Relaxed structures from a DFT study of the Si vacancy at the Frank partial of interstitial type in Si (Fd-3m)

They can include metastable forms and reference structures, such as a clean host or a free molecule. Learned potentials proposed many of the starting structures, and made any amorphous part.

The defect in the dipole's cell (Si623), relaxed in r2SCAN:
623
Lattice="20.0514 -20.3168 -0.0005 20.2121 20.3168 -0.0013 0 0 15.3992" pbc="T T T"
Si 25.358 -12.397 0.021
Si 18.652 -9.759 0.022
Si 14.123 -9.16 0.011
Si 20.901 -9.011 0.039
Si 14.138 -6.768 0.045
Si 30.119 4.011 0.013
Si 30.057 6.453 0.004
Si 25.584 6.776 0.035
Si 18.799 9.024 0.036
Si 25.591 9.171 0.001
Si 21.049 9.772 0.015
Si 14.329 12.404 0.019
Si 16.6 12.987 0.002
Si 25.375 -10.053 0.053
Si 27.66 -9.525 0.094
Si 27.657 -7.142 0.104
Si 20.928 -6.659 0.074
Si 29.92 -6.559 0.109
Si 23.208 -5.972 0.089
Si 16.375 -5.894 0.067
Si 29.938 -4.161 0.137
Si 23.259 -3.595 0.123
Si 16.389 -3.514 0.114
Si 25.548 -2.893 0.14
Si 11.799 -2.812 0.121
Si 18.67 -2.735 0.12
Si 21.058 2.75 0.115
Si 27.975 2.796 0.094
Si 23.343 3.526 0.104
Si 16.46 3.604 0.132
Si 23.346 5.908 0.057
Si 16.501 5.98 0.093
Si 9.778 6.557 0.127
Si 18.781 6.671 0.071
Si 12.043 7.139 0.112
Si 12.038 9.522 0.093
Si 14.322 10.058 0.054
Si 25.576 -0.472 0.23
Si 18.727 -0.364 0.181
Si 21.008 0.378 0.174
Si 14.171 2.894 0.162
Si 9.757 4.16 0.175
Si 27.877 0.298 0.304
Si 14.178 0.473 0.275
Si 11.914 -0.295 0.427
Si 8.286 -1.339 1.478
Si 5.997 -1.138 1.606
Si 35.709 -1.835 1.75
Si 33.579 -0.922 1.735
Si 5.931 1.123 1.663
Si 3.817 1.952 1.749
Si 37.75 1.98 1.746
Si 22.065 18.35 1.741
Si 19.694 -19.144 1.762
Si 6.381 -4.772 1.843
Si 8.498 -3.634 1.843
Si 22.117 16.008 1.84
Si 19.918 19.164 1.764
Si 24.114 -16.066 1.877
Si 17.561 -15.994 1.856
Si 19.755 -15.202 1.867
Si 26.441 -13.257 1.944
Si 13.124 -13.116 1.889
Si 19.757 -12.869 1.906
Si 15.302 -12.189 1.903
Si 21.993 -12.14 1.923
Si 15.295 -9.842 1.934
Si 10.816 -9.573 1.898
Si 10.86 -7.192 1.892
Si 33.308 -4.731 1.903
Si 35.573 -4.166 1.878
Si 32.937 1.438 1.887
Si 31.507 3.52 1.875
Si 6.359 4.734 1.902
Si 33.405 4.904 1.876
Si 28.871 7.183 1.885
Si 22.2 9.03 1.942
Si 28.906 9.572 1.89
Si 24.43 9.884 1.921
Si 17.697 12.164 1.919
Si 24.431 12.243 1.887
Si 19.932 12.89 1.898
Si 26.615 13.217 1.867
Si 13.245 13.259 1.943
Si 19.92 15.223 1.858
Si 28.741 -10.446 2.022
Si 22.021 -9.802 1.96
Si 24.299 -9.172 1.98
Si 17.52 -8.999 1.951
Si 30.996 -7.496 2.022
Si 24.33 -6.803 2.009
Si 17.532 -6.641 1.988
Si 26.616 -6.176 2.03
Si 12.981 -6.028 1.974
Si 19.794 -5.873 2.002
Si 12.97 -3.592 2.036
Si 19.828 -3.51 2.039
Si 22.118 -2.784 2.05
Si 15.233 -2.733 2.046
Si 24.513 2.742 2.028
Si 19.899 3.53 2.036
Si 26.786 3.585 2.006
Si 19.926 5.894 1.998
Si 26.748 6.026 1.956
Si 13.111 6.205 2.04
Si 22.191 6.667 1.978
Si 15.391 6.827 2.015
Si 8.694 7.491 2.037
Si 15.41 9.191 1.98
Si 17.683 9.825 1.957
Si 10.954 10.441 2.02
Si 26.68 -3.755 2.055
Si 28.973 -3.082 2.085
Si 22.166 -0.408 2.098
Si 24.446 0.345 2.134
Si 17.582 0.423 2.113
Si 17.608 2.799 2.058
Si 10.793 3.153 2.134
Si 13.073 3.798 2.078
Si 15.311 -0.338 2.171
Si 29.034 -0.588 2.274
Si 10.869 0.715 2.428
Si 31.119 0.234 3.186
Si 8.812 -0.068 3.341
Si 5.017 -1.929 3.553
Si 36.708 1.187 3.641
Si 7.133 1.592 3.583
Si 34.536 1.958 3.555
Si 20.718 -18.343 3.691
Si 32.52 -1.595 3.681
Si 2.86 -1.16 3.657
Si 36.799 -1.125 3.666
Si 2.809 1.153 3.672
Si 30.103 4.093 3.739
Si 18.888 18.366 3.683
Si 20.828 -16.002 3.787
Si 23.046 -15.266 3.805
Si 16.495 -15.215 3.796
Si 23.079 -12.951 3.845
Si 16.445 -12.893 3.825
Si 18.656 -12.09 3.837
Si 11.96 -10.219 3.829
Si 9.707 -6.54 3.806
Si 5.174 -4.219 3.758
Si 9.723 -4.148 3.791
Si 32.249 -3.882 3.835
Si 7.442 3.876 3.823
Si 34.547 4.255 3.793
Si 30.037 6.506 3.776
Si 32.135 7.735 3.812
Si 25.591 9.17 3.845
Si 27.753 10.236 3.812
Si 21.047 12.114 3.825
Si 27.789 12.604 3.795
Si 23.261 12.918 3.808
Si 16.603 12.982 3.833
Si 23.216 15.241 3.769
Si 16.618 15.304 3.786
Si 18.841 16.022 3.778
Si 25.359 -12.395 3.869
Si 25.377 -10.05 3.902
Si 18.661 -9.749 3.873
Si 27.661 -9.521 3.942
Si 14.124 -9.154 3.861
Si 20.909 -9.003 3.889
Si 14.139 -6.764 3.896
Si 20.936 -6.651 3.922
Si 23.217 -5.963 3.937
Si 16.376 -5.892 3.917
Si 27.98 2.82 3.934
Si 23.345 3.526 3.943
Si 23.346 5.908 3.903
Si 16.501 5.98 3.942
Si 18.78 6.672 3.92
Si 25.584 6.775 3.876
Si 18.799 9.024 3.883
Si 12.038 9.522 3.942
Si 21.049 9.772 3.863
Si 14.322 10.057 3.904
Si 14.331 12.401 3.868
Si 27.659 -7.137 3.952
Si 29.918 -6.55 3.956
Si 29.939 -4.148 3.99
Si 23.269 -3.587 3.968
Si 16.39 -3.512 3.964
Si 25.562 -2.881 3.985
Si 11.798 -2.811 3.971
Si 18.671 -2.734 3.968
Si 18.73 -0.363 4.027
Si 21.014 0.378 4.014
Si 21.06 2.751 3.96
Si 14.171 2.894 4.011
Si 16.46 3.604 3.98
Si 9.756 4.159 4.025
Si 9.777 6.556 3.977
Si 12.042 7.139 3.962
Si 25.613 -0.464 4.067
Si 14.176 0.473 4.124
Si 27.904 0.312 4.169
Si 11.911 -0.295 4.277
Si 8.283 -1.338 5.33
Si 31.446 1.393 5.301
Si 5.993 -1.14 5.457
Si 5.926 1.121 5.513
Si 33.716 1.184 5.537
Si 19.688 -19.142 5.606
Si 35.846 -1.938 5.612
Si 33.752 -1.082 5.572
Si 3.813 1.952 5.599
Si 37.745 1.987 5.584
Si 22.057 18.351 5.588
Si 19.905 19.162 5.608
Si 24.113 -16.067 5.727
Si 17.572 -15.989 5.713
Si 19.765 -15.203 5.722
Si 13.097 -13.184 5.734
Si 10.813 -9.566 5.749
Si 10.857 -7.188 5.743
Si 6.381 -4.772 5.692
Si 35.624 -4.238 5.729
Si 8.498 -3.634 5.693
Si 31.233 3.671 5.715
Si 33.335 4.812 5.714
Si 28.875 7.181 5.714
Si 28.906 9.571 5.729
Si 24.431 12.242 5.735
Si 19.934 12.887 5.747
Si 26.615 13.217 5.715
Si 19.922 15.219 5.706
Si 22.117 16.008 5.688
Si 26.441 -13.257 5.793
Si 19.76 -12.87 5.758
Si 15.278 -12.214 5.751
Si 21.994 -12.144 5.774
Si 15.283 -9.86 5.783
Si 22.017 -9.808 5.811
Si 24.291 -9.182 5.83
Si 17.512 -9.008 5.8
Si 17.529 -6.647 5.837
Si 12.98 -6.026 5.824
Si 19.792 -5.875 5.85
Si 33.335 -4.734 5.757
Si 26.778 3.604 5.846
Si 6.359 4.734 5.751
Si 19.926 5.895 5.846
Si 26.745 6.038 5.804
Si 22.191 6.667 5.825
Si 22.201 9.03 5.79
Si 15.411 9.19 5.83
Si 17.684 9.828 5.804
Si 24.431 9.883 5.768
Si 17.697 12.167 5.762
Si 13.252 13.257 5.795
Si 28.741 -10.444 5.871
Si 31 -7.491 5.869
Si 24.315 -6.818 5.86
Si 26.594 -6.202 5.88
Si 26.636 -3.795 5.908
Si 12.969 -3.59 5.886
Si 19.828 -3.511 5.886
Si 22.121 -2.783 5.894
Si 15.232 -2.732 5.896
Si 22.169 -0.406 5.937
Si 24.51 2.748 5.869
Si 17.608 2.8 5.906
Si 19.9 3.53 5.882
Si 13.073 3.797 5.927
Si 13.111 6.204 5.89
Si 15.392 6.826 5.865
Si 8.694 7.492 5.886
Si 10.955 10.444 5.867
Si 28.912 -3.15 5.95
Si 15.311 -0.338 6.019
Si 17.582 0.424 5.958
Si 24.451 0.35 5.966
Si 10.792 3.152 5.984
Si 28.846 -0.709 6.204
Si 10.865 0.715 6.28
Si 30.877 0.083 7.128
Si 8.805 -0.066 7.193
Si 5.011 -1.932 7.404
Si 7.12 1.592 7.439
Si 20.711 -18.346 7.544
Si 32.535 -1.578 7.47
Si 2.852 -1.163 7.508
Si 36.833 -1.135 7.54
Si 2.803 1.152 7.523
Si 36.803 1.179 7.534
Si 34.661 1.962 7.489
Si 20.831 -16.005 7.641
Si 16.479 -15.214 7.638
Si 5.176 -4.223 7.61
Si 9.722 -4.147 7.642
Si 29.979 4.176 7.639
Si 34.524 4.253 7.634
Si 27.789 12.603 7.643
Si 23.217 15.24 7.619
Si 18.853 16.014 7.633
Si 18.915 18.357 7.551
Si 23.048 -15.269 7.657
Si 23.079 -12.954 7.696
Si 16.44 -12.894 7.672
Si 25.358 -12.398 7.72
Si 18.652 -12.092 7.686
Si 11.961 -10.222 7.675
Si 18.656 -9.752 7.722
Si 14.122 -9.156 7.709
Si 20.904 -9.007 7.738
Si 14.138 -6.765 7.745
Si 9.707 -6.539 7.658
Si 32.249 -3.869 7.67
Si 7.44 3.874 7.673
Si 30.001 6.563 7.654
Si 25.581 6.781 7.727
Si 32.131 7.732 7.657
Si 18.801 9.025 7.732
Si 25.589 9.174 7.696
Si 21.052 9.77 7.713
Si 27.753 10.235 7.658
Si 21.048 12.112 7.676
Si 14.335 12.397 7.72
Si 23.262 12.917 7.658
Si 16.612 12.961 7.693
Si 16.638 15.275 7.656
Si 25.375 -10.054 7.752
Si 27.659 -9.526 7.792
Si 27.656 -7.144 7.802
Si 20.928 -6.656 7.772
Si 29.919 -6.562 7.809
Si 23.207 -5.971 7.787
Si 16.374 -5.893 7.765
Si 29.938 -4.165 7.843
Si 23.252 -3.595 7.82
Si 16.389 -3.513 7.812
Si 25.538 -2.889 7.839
Si 11.798 -2.811 7.821
Si 18.67 -2.735 7.815
Si 21.057 2.752 7.808
Si 27.915 2.824 7.795
Si 23.341 3.528 7.79
Si 16.462 3.604 7.83
Si 23.345 5.91 7.752
Si 16.503 5.98 7.793
Si 9.776 6.554 7.826
Si 18.783 6.672 7.769
Si 12.041 7.137 7.81
Si 12.038 9.519 7.789
Si 14.323 10.053 7.754
Si 25.537 -0.466 7.937
Si 18.728 -0.363 7.87
Si 21.009 0.379 7.856
Si 14.172 2.894 7.861
Si 9.755 4.157 7.874
Si 14.177 0.473 7.973
Si 11.912 -0.296 8.126
Si 27.796 0.302 8.053
Si 31.376 1.363 9.127
Si 8.277 -1.34 9.179
Si 5.988 -1.14 9.308
Si 33.715 -1.103 9.411
Si 5.909 1.121 9.37
Si 33.653 1.159 9.368
Si 22.064 18.348 9.45
Si 19.718 -19.146 9.484
Si 6.381 -4.779 9.546
Si 8.496 -3.635 9.544
Si 35.823 -1.939 9.461
Si 3.79 1.948 9.462
Si 37.786 1.986 9.479
Si 31.202 3.652 9.536
Si 22.123 16.006 9.541
Si 19.916 19.16 9.478
Si 24.112 -16.072 9.579
Si 17.563 -15.989 9.557
Si 19.758 -15.203 9.569
Si 26.439 -13.26 9.644
Si 13.087 -13.195 9.58
Si 19.756 -12.872 9.607
Si 15.27 -12.222 9.598
Si 21.99 -12.147 9.623
Si 15.277 -9.866 9.632
Si 10.814 -9.57 9.599
Si 17.506 -9.014 9.649
Si 10.858 -7.191 9.593
Si 33.323 -4.73 9.6
Si 35.617 -4.241 9.575
Si 6.357 4.731 9.602
Si 33.312 4.798 9.558
Si 28.849 7.213 9.588
Si 22.202 9.03 9.642
Si 28.894 9.59 9.592
Si 24.433 9.883 9.623
Si 17.702 12.157 9.621
Si 24.432 12.242 9.589
Si 19.937 12.884 9.6
Si 26.62 13.207 9.572
Si 13.248 13.259 9.643
Si 19.929 15.216 9.562
Si 28.74 -10.45 9.72
Si 22.012 -9.812 9.66
Si 24.287 -9.188 9.679
Si 30.999 -7.505 9.718
Si 24.307 -6.825 9.709
Si 17.522 -6.652 9.687
Si 26.587 -6.212 9.729
Si 12.98 -6.027 9.674
Si 19.785 -5.881 9.7
Si 12.97 -3.591 9.736
Si 19.817 -3.517 9.737
Si 22.104 -2.789 9.746
Si 15.234 -2.733 9.745
Si 24.482 2.745 9.728
Si 19.903 3.531 9.735
Si 26.742 3.604 9.711
Si 19.928 5.897 9.698
Si 26.731 6.043 9.66
Si 13.111 6.205 9.739
Si 22.195 6.666 9.678
Si 15.392 6.826 9.715
Si 8.692 7.488 9.736
Si 15.411 9.19 9.682
Si 17.687 9.821 9.658
Si 10.955 10.434 9.717
Si 26.622 -3.806 9.754
Si 28.899 -3.167 9.795
Si 22.128 -0.412 9.793
Si 24.389 0.347 9.828
Si 17.586 0.423 9.808
Si 17.611 2.8 9.757
Si 10.793 3.152 9.834
Si 13.074 3.797 9.777
Si 15.314 -0.338 9.868
Si 28.816 -0.728 10.043
Si 10.869 0.715 10.128
Si 8.811 -0.067 11.037
Si 30.84 0.083 10.982
Si 5.013 -1.93 11.258
Si 32.502 -1.575 11.323
Si 7.13 1.593 11.28
Si 34.594 1.947 11.336
Si 20.687 -18.348 11.437
Si 2.855 -1.161 11.367
Si 36.801 -1.136 11.395
Si 2.785 1.153 11.399
Si 36.75 1.178 11.388
Si 18.891 18.361 11.407
Si 20.824 -16.007 11.491
Si 23.043 -15.272 11.506
Si 16.468 -15.222 11.483
Si 23.074 -12.958 11.546
Si 16.433 -12.901 11.519
Si 18.645 -12.098 11.534
Si 11.961 -10.229 11.526
Si 9.708 -6.541 11.509
Si 5.173 -4.221 11.461
Si 9.724 -4.149 11.491
Si 32.236 -3.87 11.52
Si 7.442 3.875 11.523
Si 29.973 4.165 11.478
Si 34.512 4.243 11.474
Si 30.002 6.554 11.501
Si 32.131 7.723 11.508
Si 27.76 10.223 11.535
Si 21.047 12.113 11.53
Si 27.792 12.595 11.507
Si 23.261 12.918 11.511
Si 16.609 12.965 11.544
Si 23.215 15.241 11.475
Si 16.635 15.28 11.503
Si 18.849 16.017 11.482
Si 25.354 -12.402 11.569
Si 25.37 -10.06 11.602
Si 18.651 -9.758 11.571
Si 27.655 -9.534 11.641
Si 14.121 -9.159 11.56
Si 20.899 -9.013 11.587
Si 14.138 -6.767 11.595
Si 20.922 -6.662 11.622
Si 23.199 -5.98 11.637
Si 16.373 -5.895 11.616
Si 27.907 2.814 11.642
Si 23.347 5.91 11.61
Si 16.502 5.98 11.643
Si 18.782 6.672 11.622
Si 25.585 6.779 11.59
Si 18.8 9.026 11.588
Si 25.591 9.172 11.553
Si 12.039 9.52 11.641
Si 21.051 9.771 11.566
Si 14.322 10.057 11.604
Si 14.332 12.403 11.57
Si 27.649 -7.154 11.65
Si 29.914 -6.58 11.653
Si 29.927 -4.191 11.682
Si 23.241 -3.603 11.668
Si 16.388 -3.515 11.664
Si 25.524 -2.905 11.687
Si 11.799 -2.812 11.671
Si 18.669 -2.736 11.669
Si 18.723 -0.364 11.729
Si 21.001 0.378 11.721
Si 21.056 2.752 11.666
Si 14.172 2.894 11.711
Si 23.34 3.528 11.656
Si 16.462 3.603 11.68
Si 9.756 4.158 11.725
Si 9.777 6.555 11.677
Si 12.042 7.138 11.661
Si 25.498 -0.48 11.773
Si 14.18 0.473 11.823
Si 27.743 0.282 11.87
Si 11.914 -0.296 11.975
Si 8.288 -1.338 13.027
Si 31.307 1.352 12.984
Si 5.999 -1.139 13.156
Si 5.934 1.122 13.214
Si 35.785 -1.924 13.322
Si 33.668 -1.084 13.273
Si 33.587 1.178 13.251
Si 3.822 1.952 13.304
Si 22.052 18.354 13.3
Si 19.899 19.165 13.329
Si 19.628 -19.141 13.361
Si 24.114 -16.066 13.428
Si 17.552 -15.999 13.403
Si 19.749 -15.212 13.417
Si 13.092 -13.203 13.431
Si 15.27 -12.224 13.448
Si 10.858 -7.194 13.443
Si 6.382 -4.771 13.394
Si 33.324 -4.72 13.446
Si 35.613 -4.23 13.421
Si 8.499 -3.633 13.393
Si 37.661 1.977 13.376
Si 31.209 3.645 13.369
Si 33.322 4.787 13.41
Si 24.431 12.242 13.439
Si 26.615 13.218 13.42
Si 19.918 15.222 13.416
Si 22.113 16.011 13.393
Si 26.441 -13.257 13.494
Si 19.748 -12.88 13.456
Si 21.982 -12.155 13.473
Si 15.279 -9.867 13.482
Si 22.004 -9.821 13.509
Si 10.815 -9.575 13.45
Si 24.277 -9.201 13.529
Si 17.507 -9.014 13.5
Si 17.525 -6.652 13.538
Si 12.98 -6.029 13.524
Si 6.359 4.734 13.451
Si 19.926 5.894 13.549
Si 26.749 6.032 13.517
Si 22.191 6.667 13.53
Si 28.893 7.15 13.478
Si 22.201 9.03 13.493
Si 15.411 9.191 13.531
Si 28.914 9.549 13.463
Si 17.683 9.83 13.512
Si 24.431 9.883 13.474
Si 17.695 12.171 13.478
Si 19.932 12.889 13.451
Si 13.246 13.267 13.493
Si 28.741 -10.446 13.572
Si 30.998 -7.498 13.571
Si 24.293 -6.842 13.559
Si 26.568 -6.239 13.578
Si 19.788 -5.88 13.552
Si 26.591 -3.847 13.602
Si 12.969 -3.592 13.586
Si 19.823 -3.516 13.59
Si 28.856 -3.234 13.624
Si 22.113 -2.788 13.601
Si 15.232 -2.733 13.596
Si 24.505 2.743 13.587
Si 17.608 2.799 13.609
Si 19.899 3.53 13.588
Si 26.775 3.599 13.576
Si 13.075 3.798 13.627
Si 13.111 6.205 13.59
Si 15.392 6.827 13.564
Si 8.694 7.491 13.586
Si 10.956 10.439 13.569
Si 22.145 -0.41 13.653
Si 15.311 -0.338 13.721
Si 24.418 0.347 13.695
Si 17.582 0.423 13.663
Si 10.794 3.153 13.684
Si 28.747 -0.826 13.78
Si 10.873 0.715 13.977
Si 30.712 -0.067 14.704
Si 8.816 -0.068 14.889
Si 5.019 -1.929 15.103
Si 7.137 1.593 15.133
Si 20.721 -18.344 15.249
Si 32.463 -1.558 15.198
Si 2.862 -1.16 15.208
Si 36.785 -1.118 15.244
Si 2.811 1.153 15.224
Si 20.826 -16.003 15.338
Si 16.468 -15.24 15.332
Si 5.174 -4.219 15.309
Si 9.724 -4.149 15.341
Si 36.568 1.187 15.299
Si 34.33 1.907 15.334
Si 34.508 4.222 15.338
Si 27.789 12.604 15.348
Si 23.216 15.242 15.32
Si 18.833 16.027 15.335
Si 18.877 18.372 15.257
Si 23.044 -15.267 15.355
Si 23.078 -12.953 15.395
Si 16.427 -12.911 15.37
Si 18.642 -12.103 15.384
Si 11.961 -10.232 15.374
Si 9.708 -6.54 15.357
Si 32.25 -3.861 15.372
Si 7.443 3.877 15.372
Si 32.138 7.718 15.361
Si 27.753 10.236 15.37
Si 21.047 12.114 15.377
Si 23.26 12.919 15.359
Si 16.611 15.311 15.369
